Relaxed structures: amorphous SiO2/HfO2 with an oxide layer of 75% Gd and 25% Nb

Each slab has the added oxide between SiO2 below and HfO2 above. Learned potentials melted, quenched and relaxed it. DFT then relaxed only its middle, for up to 12 steps.

A slab (Gd6Hf24Nb2O110Si24), relaxed in r2SCAN:
166
Lattice="10.5 0 0 0 10.5 0 0 0 29" pbc="T T F"
O 3.78 10.468 5.037
O 1.109 0.936 5.116
O 9.047 0.356 5.327
O 6.567 9.819 5.296
O 8.426 7.992 5.454
Si 2.573 0.771 5.797
Si 8.095 9.594 5.828
Si 10.237 1.318 5.951
O 10.096 2.97 5.961
O 6.473 6.124 5.953
Si 5.128 10.182 5.961
O 3.135 2.263 6.135
O 8.878 5.301 6.2
Si 7.968 6.648 6.31
O 5.051 3.951 6.48
O 5.435 1.147 6.643
O 4.681 8.892 6.846
Si 4.541 2.48 6.931
Si 9.962 4.317 6.923
Si 5.628 5.337 7.104
O 0.673 5.413 7.203
O 2.347 10.496 7.232
O 8.275 9.634 7.441
O 10.433 0.871 7.505
O 2.32 7.533 7.621
O 4.578 6.407 7.711
O 7.896 7.128 7.879
Si 3.906 7.888 7.86
Si 0.96 6.769 8.096
O 10.276 7.886 8.084
Si 1.273 0.52 8.336
O 6.603 4.826 8.302
O 9.624 3.639 8.37
Si 8.754 8.41 8.393
O 4.354 2.448 8.538
O 1.829 1.969 8.826
O 3.866 8.568 9.35
Si 3.141 2.582 9.54
O 1.127 6.205 9.614
O 2.831 4.15 9.703
O 0.897 10.318 9.728
Si 9.201 3.144 9.882
Si 6.809 4.784 9.903
O 8.523 8.495 10.005
O 7.648 3.4 10.115
O 9.471 1.552 10.162
Si 2.269 5.438 10.466
O 7.781 5.999 10.454
O 3.654 1.689 10.777
O 5.522 4.676 10.81
O 3.39 6.517 10.828
Si 0.227 0.816 10.86
Si 3.402 8.131 10.853
O 9.902 3.903 11.202
Si 8.168 7.389 11.194
O 1.157 2.073 11.397
O 2.006 8.638 11.519
O 1.689 4.826 11.849
O 4.497 8.697 11.867
Si 0.759 3.502 12.045
O 6.904 7.942 12.087
O 0.117 10.344 12.149
Si 3.739 1.408 12.351
O 9.262 7.255 12.388
O 5.229 0.925 12.705
Si 1.533 9.675 12.682
O 2.666 0.323 12.866
Gd 5.638 4.417 12.921
Si 5.471 7.949 12.896
O 3.49 2.869 13.065
O 4.905 6.515 13.383
O 7.663 0.19 13.592
O 0.684 3.443 13.653
Si 6.362 1.028 13.87
Gd 9.388 5.404 13.86
O 7.32 5.466 13.88
O 6.576 2.644 14.107
Gd 8.301 8.69 14.137
O 1.234 9.089 14.142
O 5.785 8.824 14.215
Nb 2.619 3.589 14.733
O 4.521 4.183 15.085
O 1.963 5.267 15.262
O 9.905 7.188 15.348
O 5.643 0.753 15.39
Gd 5.54 6.233 15.648
O 9.384 9.943 15.686
O 9.732 4.56 15.944
O 2.7 2.38 16.047
Nb 0.667 9.381 16.002
Hf 5.931 2.875 16.094
O 7.073 7.865 16.069
Hf 5.584 9.36 16.267
O 4.218 7.934 16.354
O 6.826 4.639 16.537
Hf 0.606 6.009 16.515
O 1.766 0.18 16.694
O 1.548 7.858 16.832
O 7.644 2.315 16.907
Hf 8.547 4.072 17.511
O 4.926 2.335 17.788
O 6.897 9.697 17.821
Gd 8.418 7.874 17.855
Hf 3.08 1.287 17.985
O 4.732 6.041 17.971
O 10.076 9.418 18.009
O 4.334 9.887 17.971
Gd 8.619 0.741 18.097
O 9.836 2.636 18.149
O 9.65 5.959 18.086
O 1.849 5.819 18.201
Hf 3.288 7.431 18.165
O 2.25 2.898 18.719
O 7.105 4.263 19.174
O 1.81 0.537 19.364
O 6.984 7.539 19.391
Hf 5.687 9.756 19.531
O 6.982 0.962 19.627
Hf 5.831 5.928 19.617
O 1.835 7.926 19.585
Hf 0.611 2.462 19.655
Hf 5.792 2.62 19.653
Hf 0.488 6.185 19.673
Hf 0.632 9.502 19.72
O 4.491 7.843 19.947
O 9.855 0.76 20.106
O 4.489 0.914 20.076
O 10.283 4.325 20.145
O 9.805 7.796 20.119
O 4.677 4.271 20.202
O 0.506 2.567 21.748
O 0.509 6.063 21.746
O 0.508 9.564 21.748
O 5.759 2.567 21.754
O 5.758 6.068 21.754
O 5.761 9.564 21.752
O 8.479 2.568 21.942
O 3.232 6.07 21.948
O 8.481 6.07 21.941
O 3.231 9.571 21.95
O 8.483 9.568 21.942
O 3.233 2.569 21.95
Hf 4.347 0.819 22.241
Hf 9.596 0.819 22.23
Hf 4.348 4.321 22.239
Hf 9.596 4.319 22.228
Hf 4.345 7.821 22.24
Hf 9.597 7.819 22.229
Hf 1.76 2.568 23.334
Hf 7.013 2.566 23.336
Hf 1.759 6.066 23.334
Hf 7.015 6.069 23.335
Hf 1.758 9.567 23.336
Hf 7.015 9.565 23.336
O 0.467 0.818 23.703
O 5.721 0.817 23.711
O 0.466 4.319 23.702
O 5.72 4.321 23.711
O 0.466 7.818 23.703
O 5.719 7.823 23.71
O 2.907 0.819 23.765
O 8.162 0.817 23.757
O 2.908 4.319 23.762
O 8.16 4.319 23.754
O 2.905 7.819 23.763
O 8.163 7.817 23.759

A slab (Gd6Hf24Nb2O110Si24), relaxed in r2SCAN:
166
Lattice="10.5 0 0 0 10.5 0 0 0 30" pbc="T T F"
O 0.8 4.905 5.515
O 2.121 7.28 5.499
O 3.674 9.359 5.804
O 4.831 1.484 5.908
O 0.813 2.128 5.86
O 10.127 7.461 5.87
O 3.021 3.514 5.976
Si 0.868 6.426 6.082
O 6.137 9.443 6.139
Si 1.425 3.586 6.263
O 0.05 10.174 6.273
Si 4.831 10.38 6.382
Si 3.241 7.932 6.47
O 5.405 4.219 6.648
Si 4.372 2.923 6.664
O 4.287 6.705 6.655
Si 9.913 8.779 6.823
O 6.742 6.724 6.891
Si 0.687 0.964 7.01
Si 6.857 8.357 7.135
O 8.355 8.876 7.053
Si 5.452 5.758 7.262
O 1.055 6.288 7.701
O 2.126 0.716 7.753
O 1.073 3.748 7.838
O 2.691 8.242 7.988
O 4.603 10.493 7.975
O 10.264 1.556 8.234
O 4.023 2.496 8.207
O 0.096 8.623 8.286
Si 3.498 0.993 8.605
Si 1.317 7.613 8.591
O 6.269 8.581 8.621
O 5.309 5.519 8.868
Si 0.381 2.865 8.993
O 9.739 3.512 9.895
O 1.606 2.769 10.067
O 1.137 7.239 10.14
Si 6.484 9.084 10.145
O 7.786 10.038 10.122
O 3.438 1.182 10.239
O 6.454 3.174 10.22
Si 5.505 4.523 10.164
O 8.915 6.521 10.448
O 4.021 3.969 10.617
Si 3.036 2.712 10.81
O 10.294 0.153 10.985
O 6.807 7.809 10.992
O 5.235 9.681 11.008
Si 10.405 6.751 11.097
O 6.273 5.429 11.247
Si 8.738 0.085 11.315
Si 7.536 6.482 11.406
Si 9.934 3.931 11.463
O 8.118 1.541 11.619
Si 7.275 2.894 11.632
O 0.308 5.273 11.588
O 8.399 4.053 11.912
Gd 1.514 0.404 12.219
O 2.902 9.346 12.206
O 2.699 2.479 12.41
O 10.414 7.747 12.356
Si 4.492 9.171 12.403
O 0.281 2.962 12.455
O 8.582 9.666 12.689
O 6.32 2.886 12.926
O 8.014 6.569 12.901
O 4.756 7.654 12.885
Si 1.596 3.407 13.416
Si 9.662 8.703 13.421
O 2.305 4.829 13.459
O 4.952 10.219 13.64
O 0.475 9.635 13.883
Gd 3.834 6.185 14.102
O 2.631 0.631 14.417
Si 4.239 0.597 14.803
O 1.056 2.892 14.835
Hf 6.438 3.278 14.83
O 9.152 8.051 14.814
O 5.556 5.024 14.876
Gd 7.456 6.351 14.892
O 8.231 4.275 14.955
O 4.965 1.944 15.206
Hf 1.901 9.478 15.281
O 3.061 7.865 15.499
O 5.984 8.031 15.615
Gd 9.929 3.526 16.162
O 3.972 10.22 16.246
O 7.511 2.447 16.51
O 0.665 9.543 16.745
Nb 4.675 8.344 16.766
O 7.74 10.161 16.828
O 0.508 5.301 16.857
Gd 9.156 8.438 16.973
O 7.939 6.505 17.177
O 4.473 6.615 17.495
Nb 7.849 1.19 17.826
O 9.748 1.785 17.861
O 5.493 9.2 18.439
O 2.648 1.595 18.634
O 5.916 1.563 18.55
Gd 0.808 0.264 18.671
O 2.541 4.273 18.748
O 9.408 4.29 18.695
Hf 0.736 5.447 18.737
O 2.792 9.463 18.676
O 9.303 9.721 18.847
O 6.005 4.61 18.867
Hf 7.846 5.596 18.89
Hf 4.25 0.488 18.974
Hf 4.047 5.581 19.145
O 9.864 6.941 19.12
O 2.206 6.72 19.332
O 7.888 1.949 19.901
O 7.497 7.208 20.01
Hf 2.493 2.901 20.235
Hf 6.067 3.007 20.192
Hf 9.551 3.011 20.293
O 4.473 7.165 20.338
Hf 2.674 8.362 20.286
Hf 6.011 8.504 20.305
Hf 9.309 8.467 20.311
O 0.688 1.848 20.359
O 4.324 1.876 20.482
O 0.715 4.405 20.685
O 0.779 9.249 20.65
O 4.23 4.34 20.766
O 7.786 4.351 20.77
O 7.646 9.607 20.84
O 4.297 9.738 20.75
O 2.5 3.187 22.382
O 5.997 3.189 22.384
O 9.499 3.184 22.386
O 2.499 8.435 22.398
O 5.997 8.437 22.398
O 9.498 8.433 22.397
O 2.499 0.461 22.586
O 6.002 0.462 22.588
O 9.5 0.456 22.59
O 2.499 5.714 22.583
O 6.004 5.713 22.588
O 9.501 5.712 22.584
Hf 0.75 4.599 22.868
Hf 4.25 4.601 22.868
Hf 7.752 4.599 22.872
Hf 0.751 9.847 22.882
Hf 4.25 9.849 22.882
Hf 7.748 9.847 22.884
Hf 2.501 1.938 23.968
Hf 6 1.937 23.969
Hf 9.501 1.933 23.97
Hf 2.5 7.18 23.977
Hf 6.002 7.182 23.979
Hf 9.502 7.18 23.977
O 0.753 3.228 24.339
O 4.246 3.229 24.339
O 7.746 3.226 24.341
O 0.75 0.789 24.4
O 4.25 0.79 24.398
O 7.75 0.788 24.403
O 0.749 6.033 24.399
O 4.25 6.035 24.397
O 7.755 6.033 24.402
O 0.75 8.475 24.353
O 4.249 8.475 24.353
O 7.745 8.473 24.355

A slab (Gd6Hf24Nb2O110Si24), relaxed in r2SCAN:
166
Lattice="10.5 0 0 0 10.5 0 0 0 29" pbc="T T F"
O 8.537 1.519 5.072
O 7.627 9.33 5.108
O 7.318 6.586 5.174
O 8.149 4.062 5.347
O 9.685 7.836 5.304
O 0.241 3.421 5.415
O 1.026 5.926 5.578
Si 9.214 2.897 5.731
O 5.529 4.662 5.719
Si 8.112 7.9 5.739
Si 7.677 0.293 5.803
Si 7.079 5.138 5.909
O 2.837 4.144 5.966
O 6.146 0.677 6.236
Si 1.261 4.443 6.216
Si 0.442 7.311 6.157
O 1.574 8.473 6.423
Si 4.309 4.074 6.645
O 4.557 2.524 6.957
O 8.451 0.153 7.221
O 9.367 2.627 7.329
O 7.882 7.853 7.359
O 7.405 5.312 7.5
Si 5.653 1.527 7.556
O 10.353 6.924 7.608
O 3.285 7.091 7.721
O 0.984 4.418 7.836
Si 2.449 8.462 7.806
Si 8.473 1.536 8.089
O 4.376 4.827 8.079
O 7.002 2.208 8.159
O 3.362 9.729 8.154
Si 7.291 6.694 8.349
O 5.745 7.101 8.497
Si 4.351 6.326 8.655
O 5.127 0.752 8.864
Si 0.117 7.532 9.105
O 1.498 8.357 9.094
Si 3.682 0.244 9.372
Si 0.833 4.607 9.43
O 8.943 0.883 9.539
O 9.583 8.66 9.643
O 2.728 1.539 9.654
O 8.057 6.412 9.716
O 0.415 6.133 9.903
O 2.272 4.188 10.02
O 10.236 3.636 10.156
O 4.001 6.427 10.239
Si 9.497 10.12 10.45
Si 2.962 2.851 10.623
O 3.716 9.844 10.692
O 4.526 3.076 10.832
O 0.372 -0.001 11.168
Si 7.847 5.983 11.245
O 6.244 5.921 11.533
O 8.209 4.428 11.59
Si 9.79 3.805 11.72
Si 4.748 6.587 11.655
O 8.445 9.689 11.681
O 2.179 2.631 12.078
O 8.667 6.995 12.139
Si 3.603 9.135 12.136
O 4.878 8.112 12.15
Gd 5.874 3.607 12.349
O 9.601 2.396 12.511
O 0.16 4.882 12.502
O 2.218 8.328 12.455
O 4.032 5.699 12.784
Si 8.676 8.5 12.784
O 6.845 1.767 13.094
Gd 1.086 10.297 13.146
O 3.597 10.305 13.255
Gd 1.153 6.502 13.513
O 10.143 8.601 13.46
Si 2.58 3.049 13.613
O 4.178 2.804 13.74
O 7.402 8.484 13.779
Nb 8.529 1.963 14.114
O 2.362 4.54 14.228
O 5.985 4.618 14.376
Gd 5.107 0.872 14.521
O 1.726 1.939 14.495
O 8.638 3.622 14.81
Nb 4.306 5.466 14.831
O 9.739 0.796 15.207
O 2.862 6.919 15.245
O 5.577 6.979 15.195
Si 6.59 8.249 15.179
O 5.888 9.648 15.539
O 7.108 1.603 15.606
O 1.612 9.76 15.636
O 0.124 7.085 15.804
Hf 1.605 1.115 16.279
Gd 6.882 3.85 16.267
O 7.817 8.172 16.298
O 3.599 1.191 16.413
O 4.247 4.34 16.364
Hf 1.724 7.963 16.441
Gd 8.226 0.127 16.83
O 8.48 5.184 17.137
Hf 9.178 7.088 17.288
O 0.654 2.398 17.692
O 10.151 8.99 17.789
O 8.335 2.363 17.854
O 5.668 2.242 17.983
O 5.999 5.197 17.978
O 0.11 5.718 18.147
O 5.226 9.464 18.124
Hf 4.255 0.659 18.286
Hf 9.593 3.894 18.277
Hf 4.407 4.022 18.412
O 2.051 7.761 18.424
O 2.201 0.169 18.468
O 7.748 0.169 19.048
O 3.094 5.259 19.031
O 7.907 7.456 18.975
O 3.311 2.392 19.137
Hf 0.857 9.206 19.341
Hf 7.016 2.138 19.502
Hf 6.506 9.096 19.535
Hf 1.433 2.037 19.563
Hf 6.899 5.769 19.605
Hf 1.408 5.95 19.579
O 8.189 4.069 19.709
O 0.495 3.88 19.948
O 0.238 0.501 20.102
O 5.449 0.554 20.078
O 5.591 3.898 20.098
O 5.613 7.343 20.125
O 0.223 7.507 20.183
O 1.486 2.188 21.721
O 6.733 2.193 21.7
O 1.484 5.693 21.723
O 6.731 5.697 21.702
O 1.485 9.195 21.722
O 6.731 9.204 21.698
O 4.204 2.195 21.904
O 9.458 2.19 21.908
O 4.202 5.697 21.9
O 9.459 5.694 21.91
O 4.202 9.196 21.902
O 9.458 9.193 21.906
Hf 0.076 0.442 22.203
Hf 5.321 0.446 22.183
Hf 0.073 3.942 22.205
Hf 5.32 3.946 22.183
Hf 0.074 7.444 22.205
Hf 5.319 7.448 22.181
Hf 2.74 2.192 23.302
Hf 7.981 2.191 23.289
Hf 2.74 5.694 23.303
Hf 7.981 5.694 23.29
Hf 2.74 9.194 23.303
Hf 7.982 9.195 23.287
O 1.445 0.446 23.68
O 3.889 0.443 23.72
O 9.131 0.441 23.721
O 6.689 0.451 23.659
O 1.443 3.943 23.679
O 3.888 3.946 23.718
O 6.688 3.948 23.657
O 9.127 3.941 23.721
O 1.445 7.445 23.68
O 3.889 7.444 23.719
O 9.129 7.445 23.723
O 6.689 7.453 23.652

A slab (Gd6Hf24Nb2O110Si24), relaxed in r2SCAN:
166
Lattice="10.5 0 0 0 10.5 0 0 0 29" pbc="T T F"
O 0.289 7.352 5.139
O 8.168 8.371 5.138
O 7.539 0.433 5.298
O 8.546 5.795 5.347
O 2.95 8.216 5.344
O 5.524 9.154 5.269
O 7.878 3.098 5.673
Si 9.219 7.242 5.672
Si 7.068 9.426 5.739
O 3.415 0.221 6
O 10.325 4.081 6.044
Si 4.06 9.236 5.999
O 9.895 1.526 6.066
Si 1.636 7.568 6.066
Si 8.265 1.59 6.175
O 1.94 2.366 6.193
Si 8.732 4.411 6.166
Si 0.412 2.685 6.609
O 2.099 6.208 6.838
Si 2.875 1.327 7.044
O 9.375 7.399 7.29
O 1.203 8.597 7.255
O 7.112 9.356 7.371
O 4.313 8.902 7.55
O 4.19 2.051 7.689
O 8.316 4.594 7.71
O 7.849 1.303 7.753
O 6.403 6.765 7.943
O 9.588 9.929 8.003
Si 10.303 8.498 8.053
O 1.874 0.763 8.234
O 0.317 2.795 8.238
O 5.764 4.244 8.239
O 3.12 4.274 8.264
Si 2.657 5.803 8.313
Si 8.041 10.284 8.339
Si 6.966 5.264 8.45
Si 5.115 7.702 8.432
Si 4.426 3.384 8.592
O 3.954 6.67 8.769
Si 1.112 1.784 9.296
O 1.479 5.914 9.391
O 0.247 8.267 9.577
O 7.477 10.179 9.848
O 9.404 6.219 9.936
O 5.375 8.192 9.947
O 4.704 3.026 10.118
O 7.154 5.275 10.062
Si 0.376 6.771 10.158
O 0.299 0.754 10.262
O 1.967 2.69 10.39
Si 8.296 5.842 11.054
Si 6.571 10.477 11.182
O 6.514 1.585 11.348
Si 4.526 8.574 11.293
O 4.972 10.143 11.296
O 2.948 8.344 11.478
Si 5.328 2.784 11.586
O 0.746 6.846 11.72
Si 0.42 0.404 11.863
O 7.769 7.101 11.918
Si 2.369 2.619 12.011
O 9.073 4.87 12.055
O 3.948 2.373 12.358
O 6.206 3.839 12.364
O 0.71 9.371 12.382
O 7.26 9.581 12.383
O 9.507 0.844 12.482
O 1.626 1.268 12.511
O 5.272 7.813 12.533
Si 1.67 8.015 12.497
Gd 8.236 2.845 12.568
Si 6.862 8.038 12.85
O 1.95 3.875 12.963
Gd 0.326 5.286 13.672
O 1.903 7.255 13.853
O 7.293 1.453 14.03
O 9.671 3.397 14.039
O 7.014 7.888 14.434
Gd 9.146 10.174 14.375
O 9.606 7.972 14.752
Gd 3.094 3.644 15.265
O 4.668 2.059 15.396
Nb 6.46 1.632 15.696
Gd 5.236 7.336 15.746
O 0.13 0.476 15.799
O 0.868 4.51 15.792
O 4.145 5.313 15.916
O 7.671 0.016 16.011
Gd 9.892 2.657 15.966
O 7.847 5.775 16.03
O 4.543 9.336 16.018
Nb 8.582 7.483 16.217
O 7.62 3.01 16.281
O 6.964 8.247 17.195
O 2.55 3.701 17.55
O 9.868 6.603 17.469
O 9.418 9.038 17.544
O 2.357 1.075 17.558
O 2.249 9.066 17.641
Hf 3.952 10.206 17.615
O 5.916 0.804 17.671
O 5.661 3.604 17.698
O 5.798 6.134 17.731
O 9.434 4.008 17.784
Hf 7.398 4.658 17.752
O 2.442 6.287 17.823
Hf 0.654 10.338 17.81
O 9.34 1.159 17.894
Hf 0.799 5.022 17.862
Hf 7.761 10.223 18.05
Hf 4.114 4.966 18.093
O 4.433 8.68 18.89
Hf 2.437 2.323 19.194
Hf 5.798 2.251 19.246
Hf 6.109 7.503 19.205
Hf 2.442 7.707 19.187
Hf 9.416 2.532 19.321
O 0.758 3.529 19.325
Hf 9.544 7.648 19.256
O 7.561 3.409 19.371
O 0.64 8.811 19.426
O 7.747 6.145 19.469
O 7.713 8.765 19.523
O 4.118 0.924 19.59
O 0.716 0.988 19.612
O 4.1 3.489 19.58
O 7.562 0.945 19.702
O 0.629 6.237 19.655
O 4.188 6.277 19.71
O 2.419 2.102 21.312
O 5.915 2.098 21.311
O 9.418 2.096 21.311
O 2.411 7.35 21.307
O 5.918 7.347 21.309
O 9.42 7.347 21.309
O 2.417 4.823 21.502
O 5.918 4.822 21.502
O 9.418 4.819 21.498
O 2.418 10.075 21.503
O 5.918 10.072 21.501
O 9.418 10.071 21.5
Hf 0.669 0.691 21.794
Hf 4.168 0.692 21.795
Hf 7.668 0.689 21.793
Hf 0.667 5.941 21.791
Hf 4.167 5.939 21.79
Hf 7.669 5.938 21.791
Hf 2.417 3.356 22.895
Hf 5.917 3.354 22.894
Hf 9.418 3.354 22.893
Hf 2.416 8.604 22.891
Hf 5.917 8.604 22.89
Hf 9.418 8.603 22.892
O 0.668 2.064 23.266
O 4.168 2.064 23.267
O 7.667 2.063 23.263
O 0.665 4.505 23.32
O 4.167 4.506 23.32
O 7.669 4.505 23.321
O 0.667 7.312 23.265
O 4.163 7.314 23.258
O 7.669 7.313 23.261
O 0.666 9.755 23.321
O 4.168 9.754 23.32
O 7.667 9.754 23.32

A slab (Gd6Hf24Nb2O110Si24), relaxed in r2SCAN:
166
Lattice="10.5 0 0 0 10.5 0 0 0 29" pbc="T T F"
O 8.62 4.161 5.018
O 5.714 4.137 5.21
O 0.747 5.16 5.176
O 2.702 7.331 5.303
O 5.277 7.773 5.489
O 3.892 2.138 5.638
O 7.341 6.293 5.627
Si 7.195 4.681 5.688
Si 10.064 4.243 5.837
O 3.81 9.864 5.815
O 3.202 4.806 5.926
Si 2.022 5.938 5.892
Si 4.367 3.67 6.06
Si 3.845 8.242 6.057
O 0.061 2.708 6.186
Si 6.628 7.547 6.343
O 7.486 8.92 6.275
O 9.301 0.423 6.456
Si 3.911 0.792 6.596
Si 8.727 9.537 7.107
O 7.202 4.192 7.226
O 9.757 8.275 7.189
Si 9.943 1.676 7.311
O 9.688 4.899 7.289
O 1.394 6.51 7.275
O 2.667 0.768 7.606
O 5.21 1.019 7.591
O 4.679 3.568 7.65
O 3.847 7.892 7.661
O 6.277 7.185 7.91
Si 0.535 7.675 7.995
Si 8.517 4.153 8.146
O 1.433 8.998 8.239
O 8.979 2.593 8.262
O 0.371 0.977 8.442
Si 1.675 0.043 8.643
Si 5.148 2.332 8.578
O 8.257 10.079 8.557
Si 4.896 7.31 8.768
O 4.319 5.772 9.171
O 8.166 5.13 9.354
O 0.018 7.117 9.429
O 6.522 2.334 9.492
O 4.106 2.83 9.748
O 4.955 8.137 10.136
O 2.032 0.096 10.232
Si 4.254 4.45 10.174
Si 8.53 10.019 10.16
O 10.075 9.97 10.601
O 7.839 8.648 10.748
Si 8.501 5.014 10.886
O 7.867 0.761 10.971
Si 7.103 2.194 11.01
Si 0.264 6.732 10.961
O 2.91 4.498 11.092
O 5.597 4.566 11.059
O 10.108 5.189 11.147
Si 0.806 0.311 11.33
O 8.19 3.474 11.312
O 1.787 6.774 11.405
O 0.395 1.843 11.484
O 7.797 6.193 11.791
O 9.927 7.62 12.014
Si 8.329 7.791 12.033
Si 2.421 5.498 12.246
Gd 4.718 8.139 12.261
O 6.36 2.161 12.452
O 1.142 10.156 12.791
Gd 10.398 3.292 12.896
O 3.698 6.205 12.935
Gd 6.29 4.495 13.043
O 1.403 4.848 13.278
O 7.816 8.549 13.356
O 4.967 10.123 13.374
O 6.002 6.722 13.742
O 8.343 3.776 13.953
Gd 7.067 0.609 14.051
O 9.225 0.747 14.078
O 1.213 2.227 14.426
O 4.781 4.308 14.64
O 3.8 8.205 14.575
Hf 0.378 10.491 14.602
Si 4.561 9.597 14.883
O 8.789 6.137 15.032
Hf 4.243 6.246 14.958
Hf 7.206 7.625 15.153
Si 8.618 4.529 15.365
O 6.13 9.332 15.404
O 10.471 8.821 15.523
O 3.62 0.007 15.824
O 10.112 4.058 15.915
O 6.555 1.369 16.198
Nb 1.241 2.833 16.18
O 7.303 4.362 16.308
O 5.754 6.669 16.263
Gd 5.325 3.174 16.386
O 2.869 6.033 16.365
O 0.456 1.133 16.568
O 3.053 2.417 16.555
Gd 10.174 7.024 16.717
O 8.054 7.581 17.014
Hf 3.355 0.542 17.762
O 1.561 4.215 17.887
Hf 6.912 6.085 17.901
O 8.734 0.201 17.984
O 1.647 9.755 17.974
O 5.072 9.908 17.973
O 5.038 4.779 18.076
Hf 6.741 0.691 18.189
O 8.738 5.305 18.272
Hf 2.858 5.816 18.274
Nb 10.493 0.522 18.517
O 4.785 1.913 18.489
O 1.171 6.988 18.527
O 1.898 1.584 18.886
O 7.125 2.532 18.971
O 10.04 2.3 19.212
O 6.336 7.304 19.258
O 3.536 7.435 19.329
Hf 5.275 3.522 19.623
Hf 8.652 3.854 19.575
Hf 1.822 8.591 19.615
Hf 1.41 3.333 19.671
Hf 5.184 8.78 19.657
O 3.273 4.402 19.98
O 0.114 9.879 20.037
O 6.639 10.2 20.02
O 6.843 4.734 20.108
O 3.355 9.928 20.055
O 10.443 4.621 20.194
O 1.619 3.486 21.738
O 5.117 3.491 21.735
O 8.626 3.485 21.737
O 1.622 8.735 21.745
O 5.121 8.739 21.743
O 8.63 8.734 21.746
O 1.618 0.763 21.941
O 5.119 0.765 21.935
O 8.622 0.761 21.939
O 1.62 6.013 21.938
O 5.122 6.017 21.93
O 8.622 6.014 21.935
Hf 3.371 4.903 22.219
Hf 6.871 4.904 22.218
Hf 10.371 4.9 22.223
Hf 10.371 10.149 22.232
Hf 3.368 10.151 22.228
Hf 6.87 10.152 22.227
Hf 1.619 2.24 23.326
Hf 5.118 2.24 23.32
Hf 8.62 2.238 23.324
Hf 1.622 7.486 23.33
Hf 5.123 7.487 23.325
Hf 8.624 7.485 23.329
O 3.37 1.095 23.75
O 6.867 1.094 23.748
O 3.368 3.535 23.694
O 6.868 3.534 23.689
O 10.369 3.534 23.699
O 3.375 6.34 23.747
O 6.872 6.341 23.746
O 3.37 8.783 23.702
O 6.873 8.783 23.699
O 10.374 8.781 23.708
O 10.368 1.092 23.754
O 10.371 6.339 23.751
